Relaxed structures from a DFT study of Si on Ru's site at the coherent twin boundary on (10-12) in Ru (P63/mmc)

They can include metastable forms and reference structures, such as a clean host or a free molecule. Learned potentials proposed many of the starting structures, and made any amorphous part.

A guest at one site (Ru263Si), relaxed in r2SCAN:
264
Lattice="8.1128 -6.3332 0 8.1128 6.3332 0 0 0 34.8499" pbc="T T T"
Ru 8.113 5.943 0.447
Ru 2.708 -0.404 0.462
Ru 5.409 -0.401 0.462
Ru 8.113 -0.397 0.46
Ru 10.816 -0.401 0.462
Ru 13.518 -0.404 0.462
Ru 5.403 -4.16 0.989
Ru 10.823 -4.16 0.989
Si 8.113 -4.144 0.978
Ru 5.39 2.186 0.978
Ru 8.113 2.184 0.98
Ru 10.836 2.186 0.978
Ru 4.058 -2.139 2.018
Ru 6.767 -2.141 2.028
Ru 9.458 -2.141 2.028
Ru 12.167 -2.139 2.018
Ru 6.761 4.189 2.016
Ru 9.465 4.189 2.016
Ru 1.366 0.455 2.557
Ru 4.057 0.453 2.558
Ru 6.765 0.459 2.558
Ru 9.461 0.459 2.558
Ru 12.169 0.453 2.558
Ru 14.86 0.455 2.557
Ru 5.407 -3.862 3.619
Ru 10.819 -3.862 3.619
Ru 8.113 -3.848 3.613
Ru 5.409 2.476 3.615
Ru 8.113 2.466 3.61
Ru 10.817 2.476 3.615
Ru 2.694 -1.261 4.1
Ru 5.407 -1.272 4.114
Ru 8.113 -1.282 4.094
Ru 10.819 -1.272 4.114
Ru 13.531 -1.261 4.1
Ru 8.113 5.063 4.107
Ru 1.352 0.72 5.19
Ru 4.056 0.72 5.192
Ru 6.76 0.718 5.187
Ru 9.466 0.718 5.187
Ru 12.169 0.72 5.192
Ru 14.874 0.72 5.19
Ru 4.057 -3.033 5.716
Ru 6.762 -3.03 5.723
Ru 9.464 -3.03 5.723
Ru 12.169 -3.033 5.716
Ru 6.762 3.3 5.72
Ru 9.463 3.3 5.72
Ru 2.704 -1.038 6.686
Ru 5.41 -1.041 6.683
Ru 8.113 -1.033 6.688
Ru 10.815 -1.041 6.683
Ru 13.522 -1.038 6.686
Ru 8.113 5.298 6.687
Ru 8.113 -4.637 7.33
Ru 2.704 1.694 7.331
Ru 5.409 1.702 7.332
Ru 8.113 1.683 7.318
Ru 10.817 1.702 7.332
Ru 13.522 1.694 7.331
Ru 4.057 -2.748 8.64
Ru 6.76 -2.746 8.645
Ru 9.466 -2.746 8.645
Ru 12.169 -2.748 8.64
Ru 1.349 -0.157 8.637
Ru 4.061 -0.159 8.635
Ru 6.754 -0.157 8.638
Ru 9.472 -0.157 8.638
Ru 12.165 -0.159 8.635
Ru 14.877 -0.157 8.637
Ru 6.761 3.588 8.644
Ru 9.465 3.588 8.644
Ru 8.113 -4.638 9.95
Ru 2.704 1.692 9.95
Ru 5.408 1.696 9.947
Ru 10.817 1.696 9.947
Ru 13.522 1.692 9.95
Ru 8.113 1.688 9.953
Ru 2.705 -1.034 10.586
Ru 5.408 -1.033 10.59
Ru 8.113 -1.029 10.587
Ru 10.818 -1.033 10.59
Ru 13.521 -1.034 10.586
Ru 8.113 5.3 10.59
Ru 4.057 -3.031 11.559
Ru 6.761 -3.03 11.557
Ru 9.465 -3.03 11.557
Ru 12.169 -3.031 11.559
Ru 6.761 3.302 11.557
Ru 9.465 3.302 11.557
Ru 1.352 0.721 12.09
Ru 4.056 0.721 12.09
Ru 6.76 0.721 12.091
Ru 9.465 0.721 12.091
Ru 12.169 0.721 12.09
Ru 14.873 0.721 12.09
Ru 2.704 -1.27 13.168
Ru 5.409 -1.27 13.168
Ru 8.113 -1.27 13.168
Ru 10.817 -1.27 13.168
Ru 13.521 -1.27 13.168
Ru 8.113 5.063 13.168
Ru 5.409 -3.859 13.664
Ru 8.113 -3.858 13.662
Ru 10.817 -3.859 13.664
Ru 5.408 2.475 13.663
Ru 8.113 2.475 13.663
Ru 10.817 2.475 13.663
Ru 1.352 0.456 14.721
Ru 4.056 0.455 14.721
Ru 6.761 0.456 14.721
Ru 9.465 0.456 14.721
Ru 12.169 0.455 14.721
Ru 14.874 0.456 14.721
Ru 4.056 -2.137 15.261
Ru 6.761 -2.137 15.262
Ru 9.465 -2.137 15.262
Ru 12.169 -2.137 15.261
Ru 6.761 4.196 15.261
Ru 9.465 4.196 15.261
Ru 5.408 -4.145 16.298
Ru 8.113 -4.146 16.299
Ru 10.817 -4.145 16.298
Ru 5.409 2.188 16.299
Ru 8.113 2.188 16.299
Ru 10.817 2.188 16.299
Ru 2.704 -0.396 16.818
Ru 5.409 -0.396 16.818
Ru 8.113 -0.396 16.818
Ru 10.817 -0.396 16.818
Ru 13.522 -0.396 16.818
Ru 8.113 5.937 16.817
Ru 4.056 -2.416 17.885
Ru 6.761 -2.416 17.885
Ru 9.465 -2.416 17.885
Ru 12.169 -2.416 17.885
Ru 6.761 3.917 17.885
Ru 9.465 3.917 17.885
Ru 6.761 -5.001 18.404
Ru 9.465 -5.001 18.404
Ru 4.056 1.333 18.404
Ru 6.761 1.333 18.404
Ru 9.465 1.333 18.404
Ru 12.169 1.333 18.404
Ru 2.704 -0.675 19.441
Ru 5.409 -0.676 19.441
Ru 8.113 -0.676 19.442
Ru 10.817 -0.676 19.441
Ru 13.521 -0.675 19.441
Ru 8.113 5.657 19.442
Ru 5.408 -3.269 19.982
Ru 8.113 -3.269 19.983
Ru 10.817 -3.269 19.982
Ru 5.409 3.065 19.982
Ru 8.113 3.065 19.982
Ru 10.817 3.065 19.982
Ru 1.352 1.046 21.04
Ru 4.057 1.046 21.04
Ru 6.76 1.046 21.04
Ru 9.465 1.046 21.04
Ru 12.169 1.046 21.04
Ru 14.874 1.046 21.04
Ru 4.056 -1.543 21.535
Ru 6.76 -1.543 21.534
Ru 9.465 -1.543 21.534
Ru 12.169 -1.543 21.535
Ru 6.761 4.79 21.535
Ru 9.465 4.79 21.535
Ru 5.409 -3.533 22.614
Ru 8.113 -3.533 22.614
Ru 10.817 -3.533 22.614
Ru 5.408 2.8 22.613
Ru 8.113 2.8 22.614
Ru 10.817 2.8 22.613
Ru 8.113 -6.115 23.145
Ru 2.705 0.219 23.144
Ru 5.409 0.219 23.145
Ru 8.113 0.218 23.143
Ru 10.817 0.219 23.145
Ru 13.521 0.219 23.144
Ru 4.057 -1.779 24.114
Ru 6.76 -1.78 24.114
Ru 9.466 -1.78 24.114
Ru 12.169 -1.779 24.114
Ru 6.76 4.554 24.114
Ru 9.466 4.554 24.114
Ru 6.76 -4.51 24.756
Ru 9.465 -4.51 24.756
Ru 4.056 1.823 24.757
Ru 6.761 1.823 24.754
Ru 9.465 1.823 24.754
Ru 12.169 1.823 24.757
Ru 5.408 -2.657 26.064
Ru 8.113 -2.656 26.064
Ru 10.817 -2.657 26.064
Ru 2.704 -0.067 26.069
Ru 5.409 -0.069 26.064
Ru 8.113 -0.063 26.072
Ru 10.816 -0.069 26.064
Ru 13.522 -0.067 26.069
Ru 5.41 3.677 26.066
Ru 8.113 3.677 26.065
Ru 10.816 3.677 26.066
Ru 8.113 6.266 26.063
Ru 6.761 -4.509 27.376
Ru 9.465 -4.509 27.376
Ru 4.058 1.824 27.375
Ru 6.761 1.822 27.371
Ru 9.465 1.822 27.371
Ru 12.168 1.824 27.375
Ru 4.056 -1.782 28.016
Ru 6.76 -1.785 28.017
Ru 9.466 -1.785 28.017
Ru 12.17 -1.782 28.016
Ru 6.762 4.55 28.017
Ru 9.464 4.55 28.017
Ru 8.113 -6.112 28.994
Ru 2.705 0.215 28.983
Ru 5.409 0.215 28.986
Ru 8.113 0.216 28.98
Ru 10.816 0.215 28.986
Ru 13.521 0.215 28.983
Ru 5.408 -3.535 29.517
Ru 8.113 -3.536 29.518
Ru 10.817 -3.535 29.517
Ru 5.411 2.795 29.516
Ru 8.113 2.806 29.526
Ru 10.815 2.795 29.516
Ru 4.058 -1.547 30.595
Ru 6.761 -1.546 30.594
Ru 9.464 -1.546 30.594
Ru 12.167 -1.547 30.595
Ru 6.761 4.788 30.597
Ru 9.465 4.788 30.597
Ru 1.353 1.041 31.087
Ru 4.059 1.043 31.092
Ru 6.759 1.041 31.087
Ru 9.467 1.041 31.087
Ru 12.167 1.043 31.092
Ru 14.873 1.041 31.087
Ru 5.408 -3.275 32.147
Ru 8.113 -3.272 32.144
Ru 10.818 -3.275 32.147
Ru 8.113 3.061 32.147
Ru 5.409 3.067 32.155
Ru 10.817 3.067 32.155
Ru 2.707 -0.683 32.684
Ru 5.417 -0.689 32.697
Ru 8.113 -0.679 32.69
Ru 10.808 -0.689 32.697
Ru 13.519 -0.683 32.684
Ru 8.113 5.667 32.699
Ru 6.769 -5.013 33.724
Ru 9.457 -5.013 33.724
Ru 4.058 1.328 33.723
Ru 6.76 1.33 33.728
Ru 9.466 1.33 33.728
Ru 12.168 1.328 33.723
Ru 4.058 -2.42 34.246
Ru 6.77 -2.411 34.238
Ru 9.456 -2.411 34.238
Ru 12.167 -2.42 34.246
Ru 6.763 3.913 34.242
Ru 9.463 3.913 34.242

A guest at one site (Ru263Si), relaxed in r2SCAN:
264
Lattice="8.1128 -6.3332 0 8.1128 6.3332 0 0 0 34.8499" pbc="T T T"
Ru 2.724 -0.397 0.461
Ru 5.4 -0.388 0.452
Si 8.113 -0.396 0.464
Ru 10.825 -0.388 0.452
Ru 13.502 -0.397 0.461
Ru 8.113 5.937 0.461
Ru 8.113 -4.15 0.981
Ru 5.409 -4.143 0.979
Ru 10.817 -4.143 0.979
Ru 5.406 2.19 0.979
Ru 8.113 2.183 0.991
Ru 10.82 2.19 0.979
Ru 4.058 -2.137 2.016
Ru 6.77 -2.146 2.023
Ru 9.456 -2.146 2.023
Ru 12.167 -2.137 2.016
Ru 6.76 4.199 2.021
Ru 9.465 4.199 2.021
Ru 1.353 0.457 2.555
Ru 4.054 0.459 2.56
Ru 6.769 0.468 2.56
Ru 9.457 0.468 2.56
Ru 12.171 0.459 2.56
Ru 14.873 0.457 2.555
Ru 8.113 -3.858 3.615
Ru 5.419 -3.846 3.606
Ru 10.807 -3.846 3.606
Ru 5.406 2.479 3.616
Ru 8.113 2.461 3.601
Ru 10.82 2.479 3.616
Ru 2.703 -1.273 4.103
Ru 5.409 -1.265 4.107
Ru 8.113 -1.269 4.109
Ru 10.817 -1.265 4.107
Ru 13.523 -1.273 4.103
Ru 8.113 5.065 4.108
Ru 1.355 0.721 5.191
Ru 4.055 0.721 5.187
Ru 6.759 0.723 5.192
Ru 9.467 0.723 5.192
Ru 12.17 0.721 5.187
Ru 14.871 0.721 5.191
Ru 4.058 -3.029 5.719
Ru 6.761 -3.029 5.723
Ru 9.464 -3.029 5.723
Ru 12.167 -3.029 5.719
Ru 6.759 3.303 5.716
Ru 9.467 3.303 5.716
Ru 2.704 -1.03 6.688
Ru 5.407 -1.034 6.687
Ru 8.113 -1.026 6.685
Ru 10.819 -1.034 6.687
Ru 13.522 -1.03 6.688
Ru 8.113 5.293 6.682
Ru 8.113 -4.633 7.331
Ru 2.704 1.695 7.328
Ru 5.406 1.699 7.33
Ru 8.113 1.69 7.319
Ru 10.819 1.699 7.33
Ru 13.522 1.695 7.328
Ru 4.058 -2.748 8.643
Ru 6.759 -2.747 8.637
Ru 9.466 -2.747 8.637
Ru 12.168 -2.748 8.643
Ru 1.35 -0.157 8.639
Ru 4.057 -0.158 8.639
Ru 6.759 -0.157 8.639
Ru 9.467 -0.157 8.639
Ru 12.168 -0.158 8.639
Ru 14.875 -0.157 8.639
Ru 6.76 3.589 8.643
Ru 9.466 3.589 8.643
Ru 8.113 -4.638 9.944
Ru 2.704 1.693 9.949
Ru 5.408 1.695 9.946
Ru 8.113 1.694 9.944
Ru 10.817 1.695 9.946
Ru 13.522 1.693 9.949
Ru 2.704 -1.035 10.589
Ru 5.409 -1.035 10.59
Ru 8.113 -1.036 10.588
Ru 10.817 -1.035 10.59
Ru 13.522 -1.035 10.589
Ru 8.113 5.297 10.589
Ru 4.056 -3.033 11.558
Ru 6.76 -3.034 11.559
Ru 9.465 -3.034 11.559
Ru 12.169 -3.033 11.558
Ru 6.761 3.299 11.558
Ru 9.464 3.299 11.558
Ru 1.352 0.719 12.09
Ru 4.057 0.718 12.09
Ru 6.761 0.718 12.09
Ru 9.464 0.718 12.09
Ru 12.169 0.718 12.09
Ru 14.874 0.719 12.09
Ru 2.704 -1.271 13.169
Ru 5.409 -1.271 13.169
Ru 8.113 -1.271 13.169
Ru 10.817 -1.271 13.169
Ru 13.522 -1.271 13.169
Ru 8.113 5.062 13.168
Ru 5.408 -3.861 13.663
Ru 8.113 -3.86 13.663
Ru 10.817 -3.861 13.663
Ru 5.409 2.473 13.662
Ru 8.113 2.472 13.663
Ru 10.817 2.473 13.662
Ru 1.352 0.454 14.721
Ru 4.056 0.454 14.721
Ru 6.761 0.454 14.721
Ru 9.465 0.454 14.721
Ru 12.169 0.454 14.721
Ru 14.873 0.454 14.721
Ru 4.056 -2.139 15.261
Ru 6.761 -2.139 15.262
Ru 9.465 -2.139 15.262
Ru 12.169 -2.139 15.261
Ru 6.761 4.194 15.262
Ru 9.465 4.194 15.262
Ru 5.409 -4.148 16.299
Ru 8.113 -4.148 16.299
Ru 10.817 -4.148 16.299
Ru 5.409 2.185 16.299
Ru 8.113 2.186 16.298
Ru 10.817 2.185 16.299
Ru 2.704 -0.398 16.818
Ru 5.409 -0.399 16.818
Ru 8.113 -0.399 16.819
Ru 10.817 -0.399 16.818
Ru 13.521 -0.398 16.818
Ru 8.113 5.934 16.818
Ru 4.057 -2.419 17.885
Ru 6.761 -2.419 17.885
Ru 9.465 -2.419 17.885
Ru 12.169 -2.419 17.885
Ru 6.761 3.915 17.885
Ru 9.465 3.915 17.885
Ru 6.761 -5.003 18.405
Ru 9.465 -5.003 18.405
Ru 4.056 1.331 18.405
Ru 6.761 1.331 18.405
Ru 9.465 1.331 18.405
Ru 12.169 1.331 18.405
Ru 2.704 -0.678 19.442
Ru 5.409 -0.678 19.442
Ru 8.113 -0.678 19.442
Ru 10.817 -0.678 19.442
Ru 13.521 -0.678 19.442
Ru 8.113 5.655 19.442
Ru 5.408 -3.271 19.983
Ru 8.113 -3.271 19.983
Ru 10.817 -3.271 19.983
Ru 5.409 3.062 19.983
Ru 8.113 3.062 19.982
Ru 10.817 3.062 19.983
Ru 1.352 1.043 21.041
Ru 4.056 1.043 21.041
Ru 6.761 1.043 21.041
Ru 9.465 1.043 21.041
Ru 12.169 1.043 21.041
Ru 14.874 1.043 21.041
Ru 4.056 -1.545 21.535
Ru 6.761 -1.545 21.535
Ru 9.465 -1.545 21.535
Ru 12.169 -1.545 21.535
Ru 6.76 4.788 21.535
Ru 9.465 4.788 21.535
Ru 5.409 -3.536 22.614
Ru 8.113 -3.535 22.613
Ru 10.817 -3.536 22.614
Ru 5.408 2.798 22.614
Ru 8.113 2.798 22.613
Ru 10.817 2.798 22.614
Ru 8.113 -6.117 23.147
Ru 2.704 0.216 23.145
Ru 5.409 0.217 23.146
Ru 8.113 0.216 23.145
Ru 10.817 0.217 23.146
Ru 13.521 0.216 23.145
Ru 4.057 -1.782 24.115
Ru 6.761 -1.782 24.115
Ru 9.465 -1.782 24.115
Ru 12.169 -1.782 24.115
Ru 6.761 4.551 24.114
Ru 9.465 4.551 24.114
Ru 6.759 -4.511 24.756
Ru 9.466 -4.511 24.756
Ru 4.056 1.823 24.756
Ru 6.76 1.822 24.756
Ru 9.465 1.822 24.756
Ru 12.17 1.823 24.756
Ru 5.409 -2.657 26.067
Ru 8.113 -2.658 26.066
Ru 10.816 -2.657 26.067
Ru 2.704 -0.068 26.069
Ru 5.409 -0.068 26.065
Ru 8.113 -0.069 26.065
Ru 10.817 -0.068 26.065
Ru 13.522 -0.068 26.069
Ru 5.409 3.676 26.065
Ru 8.113 3.676 26.066
Ru 10.817 3.676 26.065
Ru 8.113 6.263 26.056
Ru 6.761 -4.516 27.372
Ru 9.465 -4.516 27.372
Ru 4.056 1.824 27.377
Ru 6.76 1.822 27.375
Ru 9.465 1.822 27.375
Ru 12.17 1.824 27.377
Ru 4.055 -1.784 28.019
Ru 6.762 -1.781 28.016
Ru 9.464 -1.781 28.016
Ru 12.17 -1.784 28.019
Ru 6.761 4.551 28.015
Ru 9.465 4.551 28.015
Ru 8.113 -6.111 28.997
Ru 2.702 0.215 28.982
Ru 5.408 0.217 28.984
Ru 8.113 0.218 28.986
Ru 10.818 0.217 28.984
Ru 13.523 0.215 28.982
Ru 5.41 -3.531 29.523
Ru 8.113 -3.535 29.517
Ru 10.815 -3.531 29.523
Ru 5.408 2.798 29.519
Ru 8.113 2.798 29.517
Ru 10.817 2.798 29.519
Ru 4.057 -1.546 30.599
Ru 6.76 -1.548 30.595
Ru 9.466 -1.548 30.595
Ru 12.169 -1.546 30.599
Ru 6.762 4.787 30.594
Ru 9.464 4.787 30.594
Ru 1.352 1.045 31.091
Ru 4.055 1.041 31.088
Ru 6.762 1.043 31.088
Ru 9.464 1.043 31.088
Ru 12.171 1.041 31.088
Ru 14.873 1.045 31.091
Ru 5.407 -3.27 32.143
Ru 10.819 -3.27 32.143
Ru 8.113 -3.258 32.16
Ru 5.418 3.051 32.156
Ru 8.113 3.061 32.151
Ru 10.808 3.051 32.156
Ru 2.703 -0.681 32.686
Ru 5.406 -0.678 32.685
Ru 8.113 -0.688 32.693
Ru 10.82 -0.678 32.685
Ru 13.523 -0.681 32.686
Ru 8.113 5.66 32.69
Ru 6.765 -5.006 33.726
Ru 9.46 -5.006 33.726
Ru 4.055 1.331 33.726
Ru 6.746 1.331 33.726
Ru 9.48 1.331 33.726
Ru 12.171 1.331 33.726
Ru 4.057 -2.418 34.243
Ru 6.768 -2.416 34.234
Ru 9.458 -2.416 34.234
Ru 12.168 -2.418 34.243
Ru 6.761 3.919 34.246
Ru 9.464 3.919 34.246
